Relaxed point defects in Pd38Zn6As (Amm2)

Each is one defect in a periodic cell, named by the atoms that it adds and removes. Nearby atoms may have rearranged, and its site needn't be the most stable one. Unless it was free, the lattice is the bulk crystal's, which may come from another functional.

One interstitial C atom (As3CPd114Zn18), relaxed in LDA with the lattice free:
136
Lattice="0 -11.4376 0 0 17.1564 -4.2673 39.1438 0 0" pbc="T T T"
Pd 0 5.652 -4.163
Pd 8.816 5.719 -4.19
Pd 17.362 5.719 -4.179
Pd 21.782 5.719 -4.179
Pd 30.327 5.719 -4.19
Pd 13.071 7.625 -4.184
Pd 26.073 7.625 -4.184
Pd 8.816 9.531 -4.19
Pd 17.362 9.531 -4.179
Pd 21.782 9.531 -4.179
Pd 30.327 9.531 -4.19
Pd 0 9.598 -4.163
Pd 13.072 11.437 -4.185
Pd 26.072 11.437 -4.185
Pd 0 13.344 -4.218
Pd 8.822 13.344 -4.195
Pd 17.362 13.344 -4.179
Pd 21.782 13.344 -4.179
Pd 30.322 13.344 -4.195
Pd 13.072 15.25 -4.185
Pd 26.072 15.25 -4.185
Pd 4.535 7.625 -4.137
Pd 34.609 7.625 -4.137
Pd 4.543 11.445 -4.145
Pd 34.6 11.445 -4.145
Pd 4.543 15.243 -4.145
Pd 34.6 15.243 -4.145
Pd 19.572 3.813 -3.35
Pd 14.745 5.719 -3.361
Pd 24.399 5.719 -3.361
Pd 19.572 7.625 -3.35
Pd 14.745 9.531 -3.361
Pd 24.399 9.531 -3.361
Pd 19.572 11.437 -3.35
Pd 14.745 13.344 -3.361
Pd 24.399 13.344 -3.361
Pd 1.893 3.823 -3.305
Pd 10.484 3.813 -3.34
Pd 28.66 3.813 -3.34
Pd 37.251 3.823 -3.305
Pd 6.232 5.719 -3.339
Pd 32.912 5.719 -3.339
Pd 1.802 7.625 -3.301
Pd 10.481 7.625 -3.338
Pd 28.663 7.625 -3.338
Pd 37.342 7.625 -3.301
Pd 6.232 9.531 -3.339
Pd 32.912 9.531 -3.339
Pd 1.893 11.427 -3.305
Pd 10.484 11.437 -3.34
Pd 28.66 11.437 -3.34
Pd 37.251 11.427 -3.305
Pd 6.25 13.344 -3.348
Pd 32.894 13.344 -3.348
Pd 7.94 0.001 -2.466
Pd 16.456 0 -2.503
Pd 22.687 0 -2.503
Pd 31.204 0.001 -2.466
Pd 12.201 1.906 -2.463
Pd 26.943 1.906 -2.463
Pd 7.94 3.812 -2.466
Pd 16.456 3.813 -2.503
Pd 22.687 3.813 -2.503
Pd 31.204 3.812 -2.466
Pd 12.201 5.719 -2.463
Pd 26.942 5.719 -2.463
Pd 7.935 7.625 -2.467
Pd 16.457 7.625 -2.503
Pd 22.687 7.625 -2.503
Pd 31.209 7.625 -2.467
Pd 12.201 9.531 -2.463
Pd 26.942 9.531 -2.463
Pd 3.756 1.906 -2.42
Pd 35.387 1.906 -2.42
Pd 3.717 5.733 -2.427
Pd 35.427 5.733 -2.427
Pd 3.717 9.517 -2.427
Pd 35.427 9.517 -2.427
Pd 18.21 -1.906 -1.664
Pd 20.934 -1.906 -1.664
Pd 1.252 1.906 -1.669
Pd 18.21 1.906 -1.665
Pd 20.934 1.906 -1.665
Pd 37.892 1.906 -1.669
Pd 18.21 5.719 -1.664
Pd 20.934 5.719 -1.664
Zn 5.373 -3.813 -1.599
Zn 13.924 -3.813 -1.643
Zn 25.22 -3.813 -1.643
Zn 33.771 -3.813 -1.599
Pd 1.224 -1.885 -1.593
Zn 9.646 -1.906 -1.631
Zn 29.497 -1.906 -1.631
Pd 37.92 -1.885 -1.593
Zn 5.385 -0.005 -1.605
Zn 13.922 0 -1.643
Zn 25.221 0 -1.643
Zn 33.759 -0.005 -1.605
Zn 9.643 1.906 -1.629
Zn 29.501 1.906 -1.629
Zn 5.385 3.818 -1.605
Zn 13.922 3.813 -1.643
Zn 25.221 3.813 -1.643
Zn 33.759 3.818 -1.605
Pd 1.224 5.698 -1.593
Zn 9.646 5.718 -1.631
Zn 29.497 5.718 -1.631
Pd 37.92 5.698 -1.593
Pd 11.362 -7.626 -0.793
As 19.572 -7.625 -0.825
Pd 27.782 -7.626 -0.793
Pd 7.085 -5.721 -0.795
Pd 15.601 -5.719 -0.804
Pd 23.542 -5.719 -0.804
Pd 32.059 -5.721 -0.795
Pd 11.365 -3.813 -0.793
As 19.572 -3.813 -0.825
Pd 27.779 -3.813 -0.793
Pd 7.085 -1.904 -0.795
Pd 15.601 -1.906 -0.804
Pd 23.542 -1.906 -0.804
Pd 32.059 -1.904 -0.795
Pd 11.362 0.001 -0.793
As 19.572 0 -0.825
Pd 27.782 0.001 -0.793
Pd 7.079 1.906 -0.794
Pd 15.601 1.906 -0.804
Pd 23.543 1.906 -0.804
Pd 32.065 1.906 -0.794
Pd 2.862 -7.619 -0.718
Pd 36.282 -7.619 -0.718
Pd 2.811 -3.813 -0.699
Pd 36.333 -3.813 -0.699
Pd 2.862 -0.006 -0.718
Pd 36.282 -0.006 -0.718
C 0 -9.531 -0.045
